Relaxed structures from a DFT study of B on Al's site at the I2 stacking fault on (0001) in AlN (P63mc)

They can include metastable forms and reference structures, such as a clean host or a free molecule. Learned potentials proposed many of the starting structures, and made any amorphous part.

A guest at one site (Al119BN120), relaxed in r2SCAN:
240
Lattice="9.3213 -5.3817 0 0 10.7633 0 -1.5536 -0.8969 24.9637" pbc="T T T"
N 3.107 0.018 1.82
N 1.568 2.682 1.82
N 4.645 2.682 1.82
N 4.66 -2.688 1.857
N 7.77 -2.692 1.857
N -0.003 -0.001 1.858
N 6.216 -0.001 1.858
N 7.765 2.69 1.857
N 0.002 5.38 1.857
N 3.107 5.385 1.858
N 6.211 5.38 1.857
N 1.553 8.076 1.857
Al 1.558 -0.89 2.439
Al 4.655 -0.89 2.439
Al 0.008 1.795 2.439
Al 6.206 1.795 2.439
Al 1.556 4.477 2.439
Al 4.657 4.477 2.439
Al 6.214 -3.588 2.452
Al 7.769 -0.898 2.452
Al 3.107 1.794 2.451
Al 7.766 4.484 2.452
Al -0.001 7.176 2.452
Al 3.107 7.178 2.452
N 6.214 -3.588 4.349
N 1.557 -0.894 4.34
N 4.656 -0.894 4.34
N 7.767 -0.896 4.349
N 0.004 1.796 4.34
N 3.107 1.794 4.346
N 6.209 1.796 4.34
N 1.553 4.48 4.34
N 4.66 4.48 4.34
N 7.768 4.485 4.349
N -0.001 7.176 4.349
N 3.107 7.175 4.349
Al 4.66 -2.689 4.942
Al 7.769 -2.691 4.942
Al 0.002 0.002 4.939
Al 3.107 0.001 4.946
Al 6.211 0.002 4.939
Al 1.553 2.691 4.946
Al 4.66 2.691 4.946
Al 7.765 2.69 4.942
Al 0.001 5.381 4.942
Al 3.107 5.379 4.939
Al 6.212 5.381 4.942
Al 1.553 8.075 4.942
N 4.66 -2.689 6.841
N 7.768 -2.691 6.841
N 0 0.001 6.839
N 3.107 0.001 6.843
N 6.213 0.001 6.839
N 1.553 2.691 6.843
N 4.66 2.691 6.843
N 7.766 2.69 6.841
N 0.001 5.381 6.841
N 3.107 5.381 6.839
N 6.212 5.381 6.841
N 1.553 8.074 6.841
Al 6.214 -3.588 7.437
Al 1.553 -0.896 7.439
Al 4.661 -0.896 7.439
Al 7.767 -0.897 7.437
Al -0.001 1.794 7.439
Al 3.107 1.794 7.441
Al 6.213 1.794 7.44
Al 1.553 4.485 7.439
Al 4.659 4.485 7.44
Al 7.767 4.485 7.437
Al -0.001 7.176 7.437
Al 3.107 7.176 7.437
N 6.214 -3.588 9.337
N 1.553 -0.897 9.338
N 4.661 -0.897 9.338
N 7.767 -0.897 9.337
N -0.001 1.794 9.338
N 3.107 1.794 9.339
N 6.213 1.794 9.338
N 1.553 4.486 9.338
N 4.659 4.485 9.338
N 7.767 4.485 9.336
N -0.001 7.176 9.337
N 3.107 7.176 9.337
Al 4.661 -2.691 9.935
Al 7.767 -2.69 9.935
Al -0.001 0 9.935
Al 3.107 0 9.935
Al 6.214 0 9.936
Al 1.553 2.691 9.935
Al 4.66 2.691 9.936
Al 7.767 2.691 9.935
Al -0.001 5.383 9.935
Al 3.106 5.383 9.936
Al 6.213 5.382 9.935
Al 1.553 8.073 9.935
N 4.661 -2.691 11.847
N 7.767 -2.691 11.847
N -0.001 0 11.845
N 3.107 0 11.846
N 6.215 -0.001 11.848
N 1.553 2.692 11.846
N 4.66 2.691 11.848
N 7.766 2.691 11.847
N 0 5.383 11.847
N 3.106 5.383 11.848
N 6.213 5.381 11.847
N 1.553 8.073 11.847
Al 7.767 -4.485 12.455
Al 3.108 -1.794 12.455
Al 6.214 -1.794 12.459
Al 1.553 0.897 12.453
Al 4.661 0.896 12.456
Al 7.767 0.897 12.458
Al 0 3.589 12.455
Al 3.106 3.589 12.456
Al 6.213 3.588 12.459
Al 1.553 6.279 12.459
Al 4.66 6.279 12.458
Al -0.001 8.969 12.455
N 7.766 -4.486 14.365
N 3.108 -1.794 14.365
N 6.214 -1.794 14.371
N 1.553 0.897 14.362
N 4.661 0.896 14.365
N 7.767 0.897 14.37
N 0 3.59 14.365
N 3.106 3.589 14.365
N 6.213 3.588 14.371
N 1.553 6.279 14.371
N 4.66 6.279 14.37
N -0.002 8.969 14.365
Al 6.215 -3.589 14.978
Al 1.553 -0.898 14.969
Al 4.659 -0.896 14.978
Al 7.769 -0.897 14.978
Al -0.002 1.795 14.969
Al 3.108 1.795 14.969
Al 6.213 1.793 14.978
Al 1.553 4.484 14.978
Al 4.658 4.485 14.978
Al 7.768 4.485 14.978
Al -0.001 7.177 14.978
Al 3.107 7.177 14.978
N 6.216 -3.59 16.878
N 1.553 -0.898 16.862
N 4.658 -0.895 16.879
N 7.771 -0.898 16.878
N -0.002 1.795 16.862
N 3.108 1.795 16.862
N 6.211 1.792 16.878
N 1.553 4.482 16.879
N 4.657 4.484 16.878
N 7.77 4.486 16.879
N -0.001 7.179 16.878
N 3.107 7.179 16.878
Al 1.553 0.897 17.448
Al 7.775 -4.481 17.477
Al 3.1 -1.788 17.477
Al 6.214 -1.794 17.469
Al 4.652 0.9 17.477
Al 7.767 0.897 17.473
Al 0.001 3.579 17.477
Al 3.105 3.579 17.477
Al 6.214 3.588 17.469
Al 1.553 6.278 17.469
Al 4.66 6.279 17.473
Al 0.006 8.975 17.477
N 1.553 0.897 19.325
N 7.786 -4.479 19.38
N 3.093 -1.78 19.38
N 6.214 -1.794 19.364
N 4.642 0.903 19.38
N 7.767 0.897 19.373
N 0.004 3.569 19.38
N 3.102 3.569 19.38
N 6.214 3.588 19.364
N 1.553 6.279 19.364
N 4.66 6.279 19.373
N 0.014 8.983 19.38
Al 6.224 -3.589 19.961
Al 4.661 -0.897 19.96
Al 7.774 -0.905 19.961
Al 1.553 -0.848 19.993
Al 0.042 1.77 19.994
Al 3.064 1.77 19.993
Al 6.203 1.792 19.961
Al 1.553 4.485 19.96
Al 4.653 4.477 19.961
Al 7.767 4.485 19.96
Al 0.003 7.185 19.961
Al 3.103 7.185 19.961
N 4.671 -0.903 21.849
N 1.553 4.498 21.849
N 7.756 4.479 21.849
N 6.248 -3.599 21.854
N 7.795 -0.921 21.854
N 1.553 -0.693 21.918
N 0.176 1.692 21.918
N 2.93 1.692 21.918
N 6.179 1.782 21.854
N 4.633 4.461 21.854
N 0.007 7.212 21.854
N 3.099 7.212 21.854
Al 7.822 -4.502 22.447
Al 6.225 -1.8 22.445
Al 3.095 -1.738 22.447
Al 4.606 0.879 22.447
Al 7.767 0.897 22.438
Al 0.042 3.55 22.447
Al 3.064 3.55 22.447
Al 6.203 3.581 22.445
Al 1.553 6.292 22.445
Al 4.66 6.279 22.438
Al 0.011 9.026 22.447
B 1.553 0.897 22.478
N 1.553 0.897 24.129
N 7.77 -4.49 24.334
N 3.11 -1.789 24.334
N 6.217 -1.796 24.336
N 4.657 0.892 24.334
N 7.767 0.897 24.331
N 0.005 3.588 24.334
N 3.101 3.588 24.334
N 6.21 3.586 24.336
N 1.553 6.283 24.336
N 4.66 6.279 24.331
N -0.004 8.975 24.334
Al 3.107 -3.583 24.924
Al 6.218 -3.591 24.924
Al 1.553 -0.874 24.871
Al 4.664 -0.899 24.929
Al 0.019 1.783 24.871
Al 3.087 1.783 24.871
Al 6.21 1.791 24.924
Al -1.549 4.483 24.924
Al 1.553 4.49 24.929
Al 4.655 4.483 24.924
Al 7.763 4.483 24.929
Al -0.001 7.181 24.924

A guest at one site (Al119BN120), relaxed in r2SCAN:
240
Lattice="9.3213 -5.3817 0 0 10.7633 0 -1.5536 -0.8969 24.9637" pbc="T T T"
B 0 0 0.006
N 0 0 1.657
N 4.657 -2.689 1.864
N 7.765 -2.696 1.861
N 3.104 0.005 1.861
N 6.214 0 1.859
N 1.557 2.686 1.861
N 4.665 2.693 1.864
N 7.774 2.691 1.861
N 0 5.377 1.864
N 3.107 5.382 1.859
N 6.217 5.387 1.861
N 1.548 8.072 1.861
Al 1.534 -0.886 2.399
Al 0 1.771 2.399
Al 7.787 4.496 2.399
Al 6.21 -3.585 2.457
Al 4.657 -0.894 2.452
Al 7.767 -0.902 2.452
Al 3.111 1.796 2.457
Al 6.219 1.796 2.452
Al 1.554 4.48 2.452
Al 4.665 4.488 2.452
Al 0 7.171 2.457
Al 3.103 7.178 2.452
N 6.212 -3.586 4.349
N 1.538 -0.888 4.311
N 4.658 -0.895 4.348
N 7.768 -0.9 4.348
N 0 1.777 4.311
N 3.11 1.795 4.349
N 6.217 1.795 4.348
N 1.554 4.482 4.348
N 4.663 4.486 4.348
N 7.783 4.494 4.311
N 0 7.173 4.349
N 3.105 7.177 4.348
Al 4.659 -2.69 4.943
Al 7.773 -2.697 4.93
Al 0 0 4.942
Al 3.099 -0.001 4.93
Al 6.214 0 4.943
Al 1.549 2.684 4.93
Al 4.662 2.692 4.943
Al 7.771 2.698 4.93
Al 0 5.38 4.943
Al 3.107 5.382 4.943
Al 6.222 5.381 4.93
Al 1.55 8.08 4.93
N 4.661 -2.691 6.84
N 7.772 -2.693 6.832
N 0 0 6.837
N 3.103 -0.002 6.832
N 6.214 0 6.84
N 1.549 2.688 6.832
N 4.66 2.691 6.84
N 7.768 2.696 6.832
N 0 5.382 6.84
N 3.107 5.382 6.84
N 6.219 5.38 6.832
N 1.554 8.078 6.832
Al 6.217 -3.589 7.43
Al 1.553 -0.897 7.437
Al 4.659 -0.896 7.433
Al 7.768 -0.899 7.433
Al 0 1.794 7.437
Al 3.105 1.793 7.43
Al 6.216 1.795 7.433
Al 1.553 4.483 7.433
Al 4.663 4.486 7.433
Al 7.768 4.485 7.437
Al 0 7.178 7.43
Al 3.106 7.177 7.433
N 6.215 -3.588 9.331
N 1.553 -0.897 9.334
N 4.66 -0.896 9.332
N 7.768 -0.898 9.332
N 0 1.794 9.334
N 3.106 1.794 9.331
N 6.216 1.795 9.332
N 1.554 4.483 9.332
N 4.662 4.486 9.332
N 7.768 4.485 9.334
N 0 7.177 9.331
N 3.106 7.176 9.332
Al 4.661 -2.691 9.928
Al 7.767 -2.691 9.931
Al 0 0 9.933
Al 3.107 0.001 9.931
Al 6.214 0 9.929
Al 1.554 2.691 9.931
Al 4.661 2.691 9.928
Al 7.768 2.691 9.931
Al 0 5.382 9.928
Al 3.107 5.382 9.929
Al 6.214 5.382 9.931
Al 1.553 8.072 9.931
N 4.661 -2.691 11.841
N 7.768 -2.69 11.842
N 0 0 11.843
N 3.107 0 11.842
N 6.214 0 11.841
N 1.554 2.691 11.842
N 4.66 2.691 11.841
N 7.768 2.691 11.842
N 0 5.382 11.841
N 3.107 5.381 11.841
N 6.214 5.382 11.842
N 1.554 8.072 11.842
Al 7.768 -4.484 12.452
Al 3.108 -1.794 12.452
Al 6.214 -1.793 12.451
Al 1.554 0.897 12.452
Al 4.661 0.897 12.451
Al 7.768 0.897 12.451
Al 0 3.589 12.452
Al 3.107 3.588 12.451
Al 6.214 3.588 12.45
Al 1.554 6.278 12.451
Al 4.66 6.279 12.451
Al 0 8.969 12.452
N 7.768 -4.484 14.362
N 3.108 -1.794 14.363
N 6.214 -1.793 14.362
N 1.554 0.897 14.362
N 4.66 0.897 14.362
N 7.768 0.896 14.361
N 0 3.589 14.363
N 3.107 3.587 14.362
N 6.214 3.588 14.361
N 1.554 6.278 14.362
N 4.66 6.279 14.361
N 0.001 8.969 14.362
Al 6.213 -3.587 14.97
Al 1.555 -0.896 14.97
Al 4.661 -0.897 14.972
Al 7.768 -0.897 14.973
Al 0.001 1.795 14.97
Al 3.107 1.794 14.973
Al 6.214 1.793 14.97
Al 1.554 4.485 14.972
Al 4.66 4.485 14.97
Al 7.768 4.485 14.968
Al 0 7.174 14.97
Al 3.107 7.176 14.973
N 6.213 -3.587 16.867
N 1.555 -0.896 16.867
N 4.661 -0.897 16.872
N 7.768 -0.897 16.873
N 0.002 1.795 16.867
N 3.108 1.794 16.873
N 6.215 1.792 16.867
N 1.554 4.485 16.872
N 4.66 4.486 16.867
N 7.768 4.485 16.865
N 0 7.174 16.867
N 3.107 7.176 16.873
Al 7.768 -4.483 17.459
Al 3.106 -1.792 17.469
Al 6.214 -1.795 17.469
Al 1.553 0.896 17.469
Al 4.663 0.897 17.469
Al 7.768 0.898 17.469
Al 0.001 3.586 17.469
Al 3.108 3.589 17.469
Al 6.213 3.587 17.459
Al 1.552 6.279 17.469
Al 4.662 6.278 17.469
Al 0.001 8.969 17.459
N 7.768 -4.483 19.353
N 3.105 -1.791 19.369
N 6.214 -1.797 19.369
N 1.551 0.896 19.37
N 4.664 0.898 19.369
N 7.768 0.9 19.37
N 0.001 3.584 19.369
N 3.11 3.59 19.369
N 6.213 3.587 19.353
N 1.55 6.28 19.369
N 4.663 6.277 19.37
N 0.001 8.969 19.353
Al 7.768 4.485 19.939
Al 6.221 -3.593 19.968
Al 1.545 -0.9 19.968
Al 4.661 -0.897 19.964
Al 7.768 -0.897 19.96
Al -0.007 1.789 19.968
Al 3.107 1.794 19.96
Al 6.216 1.803 19.968
Al 1.554 4.485 19.964
Al 4.669 4.481 19.968
Al -0.001 7.184 19.968
Al 3.108 7.175 19.96
N 7.768 4.485 21.816
N 6.229 -3.601 21.872
N 1.535 -0.902 21.872
N 4.661 -0.897 21.865
N 7.768 -0.897 21.856
N -0.014 1.781 21.872
N 3.107 1.794 21.856
N 6.219 1.813 21.872
N 1.554 4.485 21.865
N 4.679 4.479 21.872
N -0.004 7.195 21.872
N 3.107 7.176 21.856
Al 7.768 -4.533 22.485
Al 3.097 -1.792 22.452
Al 6.218 -1.804 22.452
Al 1.554 0.897 22.451
Al 4.668 0.905 22.452
Al 7.768 0.897 22.451
Al -0.003 3.578 22.452
Al 3.118 3.59 22.452
Al 6.257 3.612 22.485
Al 1.547 6.287 22.452
Al 4.66 6.279 22.451
Al -0.042 8.994 22.485
N 3.073 -1.782 24.346
N 6.222 -1.83 24.346
N 1.565 0.903 24.341
N 4.688 0.921 24.346
N 7.768 0.884 24.341
N -0.007 3.552 24.346
N 3.142 3.6 24.346
N 1.526 6.303 24.346
N 4.65 6.285 24.341
N 7.768 -4.689 24.409
N 6.391 3.69 24.409
N -0.177 9.072 24.409
Al 6.226 -3.644 24.938
Al 1.499 -0.879 24.938
Al 4.661 -0.897 24.93
Al 7.768 -0.91 24.936
Al -0.012 1.738 24.938
Al 3.118 1.8 24.936
Al 6.257 1.832 24.938
Al 1.554 4.485 24.93
Al 4.715 4.503 24.938
Al -0.042 7.214 24.938
Al 3.096 7.182 24.936
